Relaxed surfaces of Mn4TiTc3O12 (R3c)

Miller indices refer to the conventional cell with roughly a = 10.5 Å, c = 13.7 Å. A slab's termination, or an adsorbate's site, needn't be the most stable one. Unless it was free, the lattice is the bulk crystal's, which may come from another functional.

A (10-11) slab (16 Mn, 48 O, 12 Tc and 4 Ti atoms), relaxed in r2SCAN+U with the first 32 atoms held:
80
Lattice="7.6069 0 0 -0.323 7.6 0 0 0 28.4233" pbc="T T F"
Mn 1.239 6.085 11.422
Mn 1.453 2.287 11.477
Mn 5.197 2.31 11.48
Mn 5.042 6.051 11.457
O 5.524 0.552 12.567
O 3.186 2.072 12.565
O 1.596 4.349 12.567
O 6.803 5.854 12.552
Tc 3.597 0.201 13.092
Tc 7.4 0.189 13.104
Ti 3.39 4.042 13.143
Tc 7.236 3.989 13.101
O 0.247 2.092 13.48
O 5.349 3.476 13.454
O 3.876 5.858 13.474
O 1.398 7.279 13.476
O 3.006 3.539 14.944
O 4.05 0.654 14.978
O 0.071 4.45 14.981
O 6.666 7.339 14.995
Mn 5.061 2.459 15.219
Mn 1.257 2.406 15.274
Mn 1.071 6.264 15.277
Mn 4.933 6.26 15.254
O 5.204 4.51 16.349
O 1.546 0.684 16.362
O 6.81 2.175 16.364
O 2.841 6.012 16.364
Tc 3.433 0.353 16.889
Ti 7.193 0.397 16.94
Tc 3.283 4.153 16.901
Tc 7.086 4.156 16.898
O 4.537 0.193 7.429
O 3.394 3.084 7.429
O 0.593 4.288 7.519
O 7.154 6.864 7.534
Mn 5.179 2.107 7.654
Mn 1.569 2.302 7.714
Mn 5.283 6.076 7.67
Mn 1.215 6.046 7.879
O 1.889 0.311 8.582
O 7.129 1.892 8.588
O 5.523 4.252 8.627
O 3.003 5.668 8.639
Tc 3.773 0.014 9.238
Tc 3.594 3.815 9.248
Ti 7.457 0.141 9.304
Tc 7.406 3.88 9.278
O 4.218 1.912 9.688
O 1.718 3.267 9.704
O 5.4 7.13 9.704
O 0.205 5.744 9.76
O 0.399 0.511 11.107
O 6.95 3.381 11.184
O 4.035 4.279 11.2
O 2.99 7.178 11.18
O 3.87 2.253 17.324
O 1.401 3.619 17.313
O -0.105 6.042 17.285
O 5.054 7.43 17.292
O 0.1 0.806 18.662
O 6.564 3.669 18.78
O 3.709 4.701 18.763
O 2.613 7.467 18.792
Mn 1.128 2.551 19.133
Mn 0.795 6.378 19.119
Mn 4.826 6.453 19.13
Mn 4.86 2.464 19.162
O 2.866 2.384 20.222
O 1.2 4.557 20.206
O 5.131 0.745 20.265
O 6.512 6.163 20.286
Ti 3.173 4.42 20.521
Tc 3.142 0.425 20.625
Tc 6.827 4.201 20.614
Tc 7.059 0.522 20.88
O 4.92 3.903 21.008
O 1.339 0.172 21.137
O 7.274 2.424 21.111
O 3.314 6.155 21.068

A (01-12) slab (16 Mn, 48 O, 12 Tc and 4 Ti atoms, net moment 2 μB), relaxed in r2SCAN+U with the first 32 atoms held:
80
Lattice="7.6069 0 0 0 10.5269 0 0 0 25.6586" pbc="T T F"
O 1.398 2.002 11.09
O 5.201 3.262 11.09
O 1.401 7.252 11.081
O 5.204 8.538 11.081
Tc 3.274 2.64 11.2
Tc 7.077 2.623 11.2
Tc 3.283 7.893 11.206
Tc 7.086 7.897 11.206
Mn 1.071 0 11.604
Mn 4.933 0.013 11.586
Mn 1.13 5.25 11.586
Mn 4.874 5.263 11.604
O 6.666 0.948 12.185
O 2.863 4.316 12.185
O 6.644 6.222 12.176
O 2.841 9.568 12.176
O 3.728 1.593 12.832
O 7.531 3.67 12.832
O 3.715 6.827 12.826
O 7.518 8.964 12.826
O 1.223 0.616 13.813
O 5.026 4.648 13.813
O 1.273 5.892 13.829
O 5.077 9.898 13.829
Tc 3.11 0.006 13.939
Tc 6.913 5.257 13.939
Ti 6.87 0 14.006
Ti 3.067 5.263 14.006
Mn 0.934 2.594 14.302
Mn 4.738 2.67 14.302
Mn 0.916 7.92 14.288
Mn 4.719 7.87 14.288
O 0.113 8.915 7.329
O 3.449 7.07 7.544
O 1.129 5.547 7.732
Mn 1.571 7.7 7.861
O 5.676 4.532 8.037
O 1.688 0.58 8.213
O 5.193 9.992 8.167
Tc 7.235 10.314 8.421
Tc 3.065 5.442 8.518
Ti 7.144 5.328 8.673
Mn 4.986 7.901 8.686
Ti 3.388 10.451 8.712
Mn 1.237 2.477 8.944
Mn 5.098 2.83 8.933
O 6.851 1.764 9.256
O 3.023 3.488 9.276
O 6.71 6.963 9.364
O 2.902 8.917 9.445
O 3.919 1.058 10.032
O 0.139 4.224 10.036
O 3.937 6.293 10.1
O 7.547 9.617 10.135
O 6.512 1.67 14.794
O 2.714 3.581 14.795
O 6.499 6.962 14.751
O 2.705 8.795 14.841
O 3.542 1.047 15.539
O 7.355 4.195 15.547
O 3.555 6.315 15.527
O 7.393 9.509 15.531
O 1.077 1.992 16.546
O 4.878 3.302 16.528
Tc 2.848 8.037 16.613
Tc 6.681 7.894 16.719
O 4.791 8.606 16.711
Tc 6.743 2.604 16.768
Tc 2.929 2.717 16.767
O 1.04 7.258 16.754
Mn 4.591 5.259 17.03
Mn 0.726 0.061 17.106
Mn 4.395 0.104 17.276
Mn 0.537 5.223 17.278
O 6.342 0.913 17.439
O 2.52 4.392 17.427
O 6.238 6.233 17.555
O 2.402 9.586 17.563
O 3.363 1.667 18.129
O 7.151 3.632 18.151

A (0001) slab (24 Mn, 72 O, 18 Tc and 6 Ti atoms), relaxed in r2SCAN+U with the first 40 atoms held:
120
Lattice="10.5269 0 0 -5.2635 9.1166 0 0 0 27.7844" pbc="T T F"
Tc 2.623 1.522 11.925
Tc 7.897 1.511 11.925
Tc 5.27 6.084 11.925
Ti 0 6.078 12.004
O 1.019 4.764 12.941
O -1.648 5.852 12.941
O 0.629 7.617 12.941
O 3.67 0.178 12.956
O 8.964 0.192 12.959
O 0.948 1.258 12.959
O 6.222 1.281 12.965
O 3.262 3.087 12.965
O 8.538 3.09 12.956
O 6.306 4.748 12.965
O 3.582 5.849 12.956
O 5.879 7.667 12.959
Mn 0.013 3.003 13.522
Mn -2.67 7.604 13.522
Mn 2.656 7.627 13.522
Mn 5.263 3.039 13.573
Tc 5.257 0.006 14.212
Tc 7.893 4.55 14.212
Tc 2.64 4.561 14.212
Ti 0 0 14.291
O -0.629 1.539 15.228
O 4.648 1.589 15.246
O 1.593 3.217 15.243
O 6.827 3.23 15.246
O 4.316 4.297 15.246
O -3.275 6.128 15.243
O 4.245 7.803 15.228
O -3.616 8.891 15.228
O 1.681 8.888 15.243
O -0.959 4.32 15.252
O 2.002 6.126 15.252
O -1.043 7.787 15.252
Mn 2.67 1.526 15.81
Mn 7.87 1.549 15.81
Mn 5.25 6.041 15.81
Mn 0 6.078 15.86
Ti 0 0 7.794
Tc 5.279 0.031 7.942
Tc 2.651 4.529 7.942
Tc 7.86 4.556 7.942
O 0.728 1.6 8.309
O 6.003 1.682 8.274
O -1.585 3.094 8.275
O 3.719 3.077 8.274
O 0.843 4.365 8.276
O 6.069 4.357 8.274
O -1.904 6.204 8.276
O 3.376 6.197 8.275
O -4.242 7.686 8.309
O 1.061 7.664 8.276
O -1.792 8.942 8.275
O 3.514 8.947 8.309
Mn 2.632 1.535 9.081
Mn 7.881 1.512 9.081
Mn 0 6.078 9.104
Mn 5.277 6.069 9.081
Tc -0.002 3.033 9.562
Tc -2.636 7.602 9.562
Tc 2.638 7.598 9.562
Ti 5.263 3.039 9.692
O 1.987 0.035 10.649
O 4.257 1.743 10.635
O 9.504 1.703 10.649
O 6.889 2.815 10.635
O -0.616 4.611 10.639
O 4.645 4.558 10.635
O 1.578 6.278 10.639
O -0.963 7.345 10.639
O 4.3 7.379 10.649
O 7.259 0.024 10.655
O 1.655 2.818 10.655
O 6.876 6.275 10.655
Mn -2.585 4.571 11.231
Mn 2.597 4.592 11.231
Mn -0.012 9.07 11.231
Mn 0 0 11.327
Tc 0.035 3.064 16.525
Tc -2.627 7.555 16.525
Tc 2.593 7.615 16.525
Ti 5.263 3.039 16.572
O 8.61 0.032 17.53
O 0.986 1.644 17.53
O 6.266 1.714 17.481
O 3.615 2.834 17.481
O -1.658 2.97 17.547
O 5.91 4.569 17.481
O 3.521 6.196 17.547
O 6.194 7.441 17.53
O -1.863 9.068 17.547
O 0.819 4.602 17.573
O -1.687 6.107 17.573
O 0.869 7.525 17.573
Mn 0 0 18.548
Mn -2.564 4.582 18.554
Mn 2.578 4.605 18.554
Mn -0.014 9.046 18.554
Tc 2.656 1.491 18.72
Tc 7.908 1.554 18.72
Tc 5.227 6.072 18.72
Ti 0 6.078 19.005
O 4.361 1.274 19.617
O 7.244 3.14 19.617
O 4.186 4.703 19.617
O 1.68 0.196 19.719
O 6.867 0.237 19.66
O 9.518 1.357 19.719
O 2.035 3.051 19.66
O 6.888 5.829 19.66
O 4.593 7.564 19.719
Mn 5.263 3.039 19.76
O -0.897 4.701 19.794
O 1.64 5.989 19.794
O -0.744 7.542 19.794
Mn 0.066 3.001 19.912
Mn -2.698 7.559 19.912
Mn 2.631 7.674 19.912

A (01-15) slab (32 Mn, 96 O, 24 Tc and 8 Ti atoms, net moment 2 μB), relaxed in r2SCAN+U with the first 60 atoms held:
160
Lattice="10.5269 0 0 5.2635 15.868 0 0 0 25.0405" pbc="T T F"
O 4.316 1.251 11.046
O 9.568 1.275 11.045
O 3.582 9.216 11.034
O 8.879 9.214 11.018
Mn 5.25 3.084 11.082
Mn 10.527 3.133 11.12
Mn 7.857 11.059 11.07
Mn 13.183 11.081 11.063
Tc 2.623 4.775 11.293
Tc 7.897 4.765 11.296
O 11.546 8.172 11.332
Tc 10.521 12.712 11.292
O 1.593 0.216 11.355
O 6.827 0.23 11.353
O 6.306 8.164 11.359
Ti 5.263 12.729 11.37
O 3.262 6.574 11.838
O 8.538 6.573 11.829
O 9.911 14.526 11.826
O 15.162 14.474 11.823
O 6.911 12.784 12.332
O 12.208 12.785 12.348
O 6.222 4.844 12.359
O 11.475 4.821 12.36
Mn 5.263 6.703 12.434
Mn 10.54 6.653 12.396
Mn 7.933 14.628 12.384
Mn 13.134 14.651 12.377
Tc 10.533 0.413 12.606
Tc 7.893 8.334 12.61
Tc 13.167 8.344 12.607
O 4.245 11.741 12.646
Ti 5.263 0.431 12.684
O 3.67 3.785 12.669
O 8.964 3.799 12.667
O 9.484 11.733 12.673
O 5.892 2.175 13.138
O 11.143 2.228 13.14
O 7.252 10.143 13.143
O 12.529 10.143 13.152
O 3.616 0.485 13.646
O 8.846 0.486 13.662
Mn 2.594 2.33 13.698
Mn 7.92 2.352 13.692
O 4.316 8.39 13.674
O 9.568 8.413 13.673
Mn 5.25 10.223 13.711
Mn 10.527 10.272 13.748
Tc 5.257 3.983 13.92
Tc 7.897 11.903 13.925
Tc 13.15 11.913 13.922
Ti 10.527 4 13.998
O 6.827 7.368 13.981
O 12.12 7.354 13.983
O 6.306 15.303 13.987
O 11.546 15.31 13.96
O 9.898 5.744 14.452
O 4.648 5.797 14.454
O 8.538 13.712 14.457
O 13.789 13.712 14.466
O 3.828 5.447 7.533
O 8.978 5.588 7.476
O 9.454 13.369 7.478
O 14.72 13.383 7.46
O 5.989 3.931 7.673
O 11.171 3.937 7.781
Tc 7.96 10.12 7.802
Tc 13.214 10.098 7.808
O 7.238 11.803 7.788
O 12.509 11.788 7.774
Ti 10.501 2.226 7.876
Tc 5.257 2.278 7.928
O 9.712 10.124 8.236
O 3.461 2.19 8.329
O 4.445 10.098 8.319
O 8.742 2.211 8.374
Mn 2.577 4.141 8.385
Mn 7.881 4.131 8.377
Mn 10.592 12.029 8.48
Mn 5.319 12.052 8.496
O 12.194 8.86 8.639
Tc 13.331 13.56 8.642
O 0.996 0.96 8.732
O 6.277 0.962 8.711
Ti 5.07 5.594 8.746
Tc 10.377 5.64 8.657
O 6.941 8.904 8.733
Tc 8.064 13.557 8.654
O 9.924 7.48 9.227
O 8.535 15.308 9.249
O 13.804 15.313 9.238
O 4.664 7.361 9.255
O 6.952 5.614 9.642
O 12.228 5.646 9.711
O 6.197 13.533 9.734
O 11.471 13.563 9.71
Mn 2.652 7.433 9.822
Mn 7.952 7.381 9.786
Mn 5.283 15.344 9.809
Mn 10.533 15.397 9.871
Tc 2.615 1.187 9.954
Tc 7.9 1.197 9.958
Tc 5.289 9.111 9.979
O 8.878 12.49 10.042
O 14.171 12.498 10.015
O 4.255 4.6 10.076
O 9.564 4.634 10.08
Ti 10.508 9.089 10.09
O 11.173 10.89 10.427
O 1.985 2.996 10.51
O 7.256 2.993 10.526
O 5.895 10.955 10.461
O 1.711 4.091 14.942
O 7.006 4.123 14.989
O 6.173 12.103 14.954
O 11.453 12.085 14.962
Tc 7.891 15.463 15.243
Tc 13.19 15.482 15.249
O 4.279 2.976 15.32
O 9.522 3.046 15.3
Mn 7.849 6.159 15.255
Tc 10.506 7.542 15.267
O 3.654 10.909 15.293
O 8.942 10.891 15.281
Ti 5.231 7.602 15.382
Mn 2.67 6.138 15.451
Mn 5.248 14.036 15.497
Mn 10.513 14.013 15.491
O 1.984 1.39 15.746
O 5.961 9.34 15.686
O 7.321 1.472 15.8
O 11.086 9.374 15.838
Mn 5.296 1.442 16.289
O 8.868 7.673 16.275
O 3.656 7.816 16.278
Mn 7.926 9.412 16.34
O 9.498 15.689 16.258
O 14.802 15.683 16.274
Mn 10.546 1.507 16.396
Mn 13.08 9.461 16.394
Tc 5.39 11.17 16.444
Tc 2.534 3.218 16.453
Tc 7.725 3.261 16.546
O 6.205 6.532 16.544
Ti 10.731 11.238 16.46
O 11.45 6.506 16.609
O 6.959 14.468 16.574
O 12.238 14.498 16.614
Mn 5.213 4.95 17.119
O 3.289 4.778 17.219
O 9.827 12.607 17.195
O 4.613 12.714 17.212
Mn 7.86 12.798 17.188
Mn 10.684 4.879 17.293
Mn 13.192 12.912 17.262
O 6.097 3.149 17.435
O 12.28 11.108 17.446
O 11.466 3.073 17.508
O 7.013 11.017 17.465
O 8.797 4.169 17.603

A (01-15) slab (32 Mn, 96 O, 24 Tc and 8 Ti atoms, net moment 1 μB), relaxed in r2SCAN+U with the first 60 atoms held:
160
Lattice="10.5269 0 0 5.2635 15.868 0 0 0 25.0405" pbc="T T F"
O 4.316 1.251 11.046
O 9.568 1.275 11.045
O 3.582 9.216 11.034
O 8.879 9.214 11.018
Mn 5.25 3.084 11.082
Mn 10.527 3.133 11.12
Mn 7.857 11.059 11.07
Mn 13.183 11.081 11.063
Tc 2.623 4.775 11.293
Tc 7.897 4.765 11.296
O 11.546 8.172 11.332
Tc 10.521 12.712 11.292
O 1.593 0.216 11.355
O 6.827 0.23 11.353
O 6.306 8.164 11.359
Ti 5.263 12.729 11.37
O 3.262 6.574 11.838
O 8.538 6.573 11.829
O 9.911 14.526 11.826
O 15.162 14.474 11.823
O 6.911 12.784 12.332
O 12.208 12.785 12.348
O 6.222 4.844 12.359
O 11.475 4.821 12.36
Mn 5.263 6.703 12.434
Mn 10.54 6.653 12.396
Mn 7.933 14.628 12.384
Mn 13.134 14.651 12.377
Tc 10.533 0.413 12.606
Tc 7.893 8.334 12.61
Tc 13.167 8.344 12.607
O 4.245 11.741 12.646
Ti 5.263 0.431 12.684
O 3.67 3.785 12.669
O 8.964 3.799 12.667
O 9.484 11.733 12.673
O 5.892 2.175 13.138
O 11.143 2.228 13.14
O 7.252 10.143 13.143
O 12.529 10.143 13.152
O 3.616 0.485 13.646
O 8.846 0.486 13.662
Mn 2.594 2.33 13.698
Mn 7.92 2.352 13.692
O 4.316 8.39 13.674
O 9.568 8.413 13.673
Mn 5.25 10.223 13.711
Mn 10.527 10.272 13.748
Tc 5.257 3.983 13.92
Tc 7.897 11.903 13.925
Tc 13.15 11.913 13.922
Ti 10.527 4 13.998
O 6.827 7.368 13.981
O 12.12 7.354 13.983
O 6.306 15.303 13.987
O 11.546 15.31 13.96
O 9.898 5.744 14.452
O 4.648 5.797 14.454
O 8.538 13.712 14.457
O 13.789 13.712 14.466
O 3.928 5.389 7.491
O 8.996 5.541 7.468
O 9.47 13.423 7.495
O 14.72 13.384 7.466
O 6.03 3.803 7.67
Tc 5.26 2.187 7.823
O 11.202 3.927 7.783
Tc 13.206 10.098 7.798
O 7.255 11.847 7.768
O 12.507 11.793 7.778
Ti 10.512 2.225 7.878
Tc 7.971 10.158 7.926
O 3.501 2.206 8.343
O 4.429 10.104 8.331
O 9.761 10.09 8.281
O 8.747 2.191 8.37
Mn 7.898 4.113 8.395
Mn 2.607 4.171 8.369
Mn 5.338 12.045 8.481
Mn 10.577 12.024 8.461
O 12.199 8.855 8.632
Tc 13.332 13.549 8.647
O 6.262 0.937 8.711
O 1.005 0.96 8.731
Tc 10.385 5.633 8.658
O 6.902 8.874 8.723
Tc 8.065 13.565 8.659
Ti 5.083 5.632 8.776
O 9.926 7.45 9.245
O 13.804 15.31 9.241
O 4.626 7.356 9.266
O 8.54 15.33 9.253
O 6.947 5.607 9.615
O 12.245 5.646 9.697
O 6.197 13.53 9.737
O 11.477 13.554 9.713
Mn 7.947 7.398 9.78
Mn 5.287 15.334 9.799
Mn 2.616 7.463 9.857
Mn 10.528 15.372 9.882
Tc 2.616 1.187 9.964
Tc 7.908 1.186 9.961
Tc 5.289 9.116 9.973
O 14.171 12.502 10.023
O 4.258 4.58 10.061
O 9.558 4.621 10.073
Ti 10.49 9.111 10.068
O 8.875 12.528 10.067
O 1.987 2.998 10.515
O 7.241 2.993 10.502
O 11.175 10.889 10.456
O 5.882 10.952 10.475
O 1.71 4.096 14.941
O 7.007 4.122 14.985
O 6.174 12.09 14.951
O 11.453 12.092 14.967
Tc 7.893 15.463 15.244
O 4.279 2.978 15.319
O 9.525 3.047 15.298
Mn 7.848 6.16 15.254
Tc 10.506 7.544 15.265
O 3.653 10.911 15.297
O 8.946 10.889 15.282
Tc 13.191 15.48 15.25
Mn 2.673 6.14 15.449
Ti 5.232 7.606 15.38
Mn 5.252 14.036 15.497
Mn 10.509 14.011 15.496
O 1.987 1.394 15.747
O 5.961 9.34 15.691
O 7.319 1.472 15.794
O 11.087 9.372 15.836
Mn 5.294 1.438 16.288
O 8.871 7.677 16.269
O 3.655 7.813 16.277
Mn 7.924 9.418 16.342
O 9.508 15.679 16.262
O 14.794 15.699 16.272
Mn 10.551 1.51 16.401
Mn 13.08 9.461 16.393
Tc 5.391 11.172 16.447
Tc 2.536 3.221 16.451
Tc 7.724 3.261 16.545
O 6.207 6.532 16.542
Ti 10.727 11.238 16.46
O 11.452 6.51 16.603
O 6.965 14.467 16.584
O 12.236 14.499 16.607
Mn 5.216 4.953 17.119
O 3.291 4.782 17.215
O 9.828 12.606 17.198
O 4.612 12.719 17.21
Mn 7.86 12.806 17.203
Mn 13.19 12.901 17.25
Mn 10.683 4.88 17.287
O 6.097 3.149 17.433
O 12.276 11.103 17.447
O 11.468 3.077 17.507
O 7.014 11.022 17.467
O 8.796 4.171 17.6
